Relaxed crystal structures

SrCu2RhN3 (P4/nmm), relaxed in r2SCAN:
{"group": "P4/nmm", "origin": 2, "cell": {"a": 5.357, "c": 8.018}, "sites": [["Sr", "2a", 0.75, 0.25, 0], ["Cu", "4e", 0, 0, 0.5], ["Rh", "2c", 0.25, 0.25, 0.2577], ["N", "2c", 0.25, 0.25, 0.0343], ["N", "2c", 0.25, 0.25, 0.4991], ["N", "2c", 0.25, 0.25, 0.8841]]}

SrCu2RhN3 (Cmc21), relaxed in r2SCAN:
{"group": "Cmc2_1", "cell": {"a": 10.319, "b": 6.605, "c": 5.996}, "sites": [["Sr", "4a", 0, 0.6328, 0.245], ["Rh", "4a", 0, 0.1478, 0.2781], ["N", "4a", 0, 0.0628, -0.0075], ["N", "8b", 0.1518, 0.3086, 0.3839], ["Cu", "8b", 0.2332, 0.2606, 0.1124]]}

SrCu2RhN3 (Pmm2), relaxed in r2SCAN:
{"group": "Pmm2", "cell": {"a": 3.859, "b": 4.027, "c": 20.292}, "sites": [["Cu", "1a", 0, 0, 0], ["Cu", "1d", 0.5, 0.5, -0.0001], ["Cu", "1b", 0, 0.5, 0.0706], ["Cu", "1c", 0.5, 0, 0.0744], ["Cu", "1b", 0, 0.5, 0.9258], ["Cu", "1c", 0.5, 0, 0.9286], ["Rh", "1d", 0.5, 0.5, 0.1571], ["N", "1b", 0, 0.5, 0.1641], ["Sr", "1a", 0, 0, 0.2458], ["Rh", "1d", 0.5, 0.5, 0.3599], ["N", "1c", 0.5, 0, 0.3333], ["Sr", "1a", 0, 0, 0.4229], ["N", "1d", 0.5, 0.5, 0.4509], ["N", "1d", 0.5, 0.5, 0.5083], ["N", "1a", 0, 0, 0.5652], ["N", "1a", 0, 0, 0.6196], ["N", "1d", 0.5, 0.5, 0.6825], ["N", "1d", 0.5, 0.5, 0.7403], ["Sr", "1a", 0, 0, 0.7607], ["Rh", "1d", 0.5, 0.5, 0.835], ["N", "1c", 0.5, 0, 0.8381]]}

SrCu2RhN3 (Pm), relaxed in r2SCAN:
{"group": "Pm", "cell": {"a": 3.74, "b": 3.751, "c": 25.208, "beta": 93.58}, "sites": [["Cu", "1b", 0, 0.5, 0], ["Cu", "1a", 0.5031, 0, 0.0074], ["Cu", "1a", 0.0287, 0, 0.0682], ["Cu", "1b", 0.5293, 0.5, 0.0696], ["Cu", "1b", 0.0571, 0.5, 0.1356], ["Cu", "1a", 0.5572, 0, 0.1359], ["Rh", "1b", 0.588, 0.5, 0.2091], ["N", "1a", 0.5898, 0, 0.2134], ["Sr", "1a", 0.1211, 0, 0.2877], ["Rh", "1b", 0.6536, 0.5, 0.365], ["N", "1b", 0.1536, 0.5, 0.3649], ["Sr", "1a", 0.1858, 0, 0.4415], ["Rh", "1b", 0.7203, 0.5, 0.5209], ["N", "1a", 0.7188, 0, 0.5202], ["Sr", "1a", 0.2474, 0, 0.5931], ["N", "1b", 0.7213, 0.5, 0.6431], ["N", "1b", 0.9883, 0.5, 0.6684], ["N", "1a", 0.5213, 0, 0.7503], ["N", "1a", 0.4357, 0, 0.7911], ["N", "1b", 0.9446, 0.5, 0.8787], ["N", "1b", 0.9659, 0.5, 0.9227]]}

SrCu2RhN3 (Pm), relaxed in r2SCAN:
{"group": "Pm", "cell": {"a": 3.752, "b": 3.753, "c": 95.944, "beta": 89.58}, "sites": [["Cu", "1b", 0, 0.5, 0.999], ["Cu", "1a", 0.4996, 0, 0.0008], ["Cu", "1a", -0.0033, 0, 0.0169], ["Cu", "1b", 0.4966, 0.5, 0.0169], ["Cu", "1b", -0.0066, 0.5, 0.0342], ["Cu", "1a", 0.4934, 0, 0.0343], ["Cu", "1a", -0.0098, 0, 0.0514], ["Cu", "1b", 0.4902, 0.5, 0.0514], ["Cu", "1b", -0.013, 0.5, 0.0685], ["Cu", "1a", 0.487, 0, 0.0686], ["Cu", "1a", -0.0162, 0, 0.0858], ["Cu", "1b", 0.4838, 0.5, 0.0858], ["Cu", "1b", -0.0194, 0.5, 0.103], ["Cu", "1a", 0.4806, 0, 0.103], ["Cu", "1a", -0.0226, 0, 0.1202], ["Cu", "1b", 0.4774, 0.5, 0.1203], ["Cu", "1b", -0.0258, 0.5, 0.1374], ["Cu", "1a", 0.4742, 0, 0.1375], ["Cu", "1a", -0.029, 0, 0.1544], ["Cu", "1b", 0.4709, 0.5, 0.1548], ["Cu", "1b", -0.0322, 0.5, 0.1718], ["Cu", "1a", 0.4678, 0, 0.1716], ["Rh", "1b", 0.4642, 0.5, 0.1907], ["N", "1a", 0.464, 0, 0.1919], ["Sr", "1a", -0.0396, 0, 0.2114], ["Rh", "1b", 0.4566, 0.5, 0.2315], ["N", "1b", -0.0434, 0.5, 0.2315], ["Sr", "1a", -0.0472, 0, 0.2519], ["Rh", "1b", 0.449, 0.5, 0.2722], ["N", "1a", 0.449, 0, 0.2722], ["Sr", "1a", -0.0548, 0, 0.2926], ["Rh", "1b", 0.4414, 0.5, 0.3129], ["N", "1b", -0.0586, 0.5, 0.3129], ["Sr", "1a", -0.0624, 0, 0.3332], ["Rh", "1b", 0.4338, 0.5, 0.3536], ["N", "1a", 0.4338, 0, 0.3536], ["Sr", "1a", -0.07, 0, 0.3739], ["Rh", "1b", 0.4262, 0.5, 0.3943], ["N", "1b", -0.0738, 0.5, 0.3943], ["Sr", "1a", -0.0776, 0, 0.4146], ["Rh", "1b", 0.4186, 0.5, 0.435], ["N", "1a", 0.4186, 0, 0.435], ["Sr", "1a", -0.0852, 0, 0.4553], ["Rh", "1b", 0.4109, 0.5, 0.4757], ["N", "1b", -0.0891, 0.5, 0.4757], ["Sr", "1a", -0.0929, 0, 0.496], ["Rh", "1b", 0.4033, 0.5, 0.5164], ["N", "1a", 0.4033, 0, 0.5163], ["Sr", "1a", -0.1005, 0, 0.5367], ["Rh", "1b", 0.3957, 0.5, 0.5571], ["N", "1b", -0.1043, 0.5, 0.557], ["Sr", "1a", -0.1081, 0, 0.577], ["Rh", "1b", 0.389, 0.5, 0.5978], ["N", "1a", 0.3879, 0, 0.5977], ["Sr", "1a", -0.1175, 0, 0.6167], ["N", "1b", 0.3328, 0.5, 0.6298], ["N", "1b", 0.588, 0.5, 0.6364], ["N", "1a", 0.0751, 0, 0.6579], ["N", "1a", -0.0446, 0, 0.6683], ["N", "1b", 0.456, 0.5, 0.6924], ["N", "1b", 0.6027, 0.5, 0.7022], ["N", "1a", 0.099, 0, 0.7265], ["N", "1a", 0.9455, 0, 0.7362], ["N", "1b", 0.4402, 0.5, 0.7605], ["N", "1b", 0.5893, 0.5, 0.7702], ["N", "1a", 1.0879, 0, 0.7945], ["N", "1a", 0.9468, 0, 0.8045], ["N", "1b", 0.3697, 0.5, 0.8297], ["N", "1b", 0.2538, 0.5, 0.8401], ["N", "1a", 0.6768, 0, 0.8653], ["N", "1a", 0.5359, 0, 0.8753], ["N", "1b", 0.0327, 0.5, 0.8996], ["N", "1b", 0.1804, 0.5, 0.9093], ["N", "1a", 0.6789, 0, 0.9336], ["N", "1a", 0.5411, 0, 0.9437], ["N", "1b", 0.001, 0.5, 0.9673], ["N", "1b", 0.002, 0.5, 0.9788]]}

SrCu2RhN3 (Pmm2), relaxed in r2SCAN:
{"group": "Pmm2", "cell": {"a": 3.695, "b": 3.71, "c": 28.915}, "sites": [["Cu", "1b", 0, 0.5, 0.003], ["Cu", "1c", 0.5, 0, 0.9972], ["Cu", "1a", 0, 0, 0.0575], ["Cu", "1d", 0.5, 0.5, 0.0575], ["Cu", "1b", 0, 0.5, 0.1158], ["Cu", "1c", 0.5, 0, 0.1156], ["Sr", "1a", 0, 0, 0.2096], ["Rh", "1d", 0.5, 0.5, 0.2735], ["N", "1b", 0, 0.5, 0.2741], ["Sr", "1a", 0, 0, 0.3435], ["Rh", "1d", 0.5, 0.5, 0.4102], ["N", "1c", 0.5, 0, 0.4105], ["Sr", "1a", 0, 0, 0.4808], ["Rh", "1d", 0.5, 0.5, 0.5474], ["N", "1b", 0, 0.5, 0.5463], ["N", "1c", 0.5, 0, 0.6595], ["N", "1c", 0.5, 0, 0.6974], ["N", "1b", 0, 0.5, 0.7775], ["N", "1b", 0, 0.5, 0.8153], ["N", "1c", 0.5, 0, 0.8922], ["N", "1c", 0.5, 0, 0.9304]]}

SrRhN2 (P4/mmm), relaxed in r2SCAN:
{"group": "P4/mmm", "cell": {"a": 3.789, "c": 4.916}, "sites": [["Rh", "1a", 0, 0, 0], ["Sr", "1d", 0.5, 0.5, 0.5], ["N", "2g", 0, 0, 0.3734]]}

SrCu2RhN3 (P-1), relaxed in r2SCAN:
{"group": "P-1", "cell": {"a": 4.747, "b": 4.856, "c": 19.912, "alpha": 90.05, "beta": 93.23, "gamma": 117.67}, "sites": [["Sr", "2i", 0.0327, 0.0138, 0.1053], ["Sr", "2i", 0.444, 0.4378, 0.726], ["Cu", "2i", 0.1548, 0.6374, 0.6017], ["Cu", "2i", 0.2043, 0.1558, 0.566], ["Cu", "2i", 0.2479, 0.7671, 0.4887], ["Cu", "2i", 0.3292, 0.3291, 0.4446], ["Rh", "2i", 0.2964, 0.879, 0.3673], ["Rh", "2i", 0.3331, 0.6724, 0.9991], ["N", "2i", 0.0917, 0.0112, 0.2319], ["N", "2i", 0.1971, 0.9398, 0.2809], ["N", "2i", 0.2894, 0.6439, 0.8471], ["N", "2i", 0.3036, 0.6565, 0.9061], ["N", "2i", 0.3629, 0.6792, 0.0919], ["N", "2i", 0.3856, 0.6824, 0.151]]}

SrRhN4 (Fmmm), relaxed in r2SCAN:
{"group": "Fmmm", "cell": {"a": 4.864, "b": 8.604, "c": 16.076}, "sites": [["Rh", "8h", 0, 0.3318, 0], ["Sr", "8i", 0, 0, 0.147], ["N", "16m", 0, 0.3379, 0.1141], ["N", "16m", 0, 0.3505, 0.1868]]}
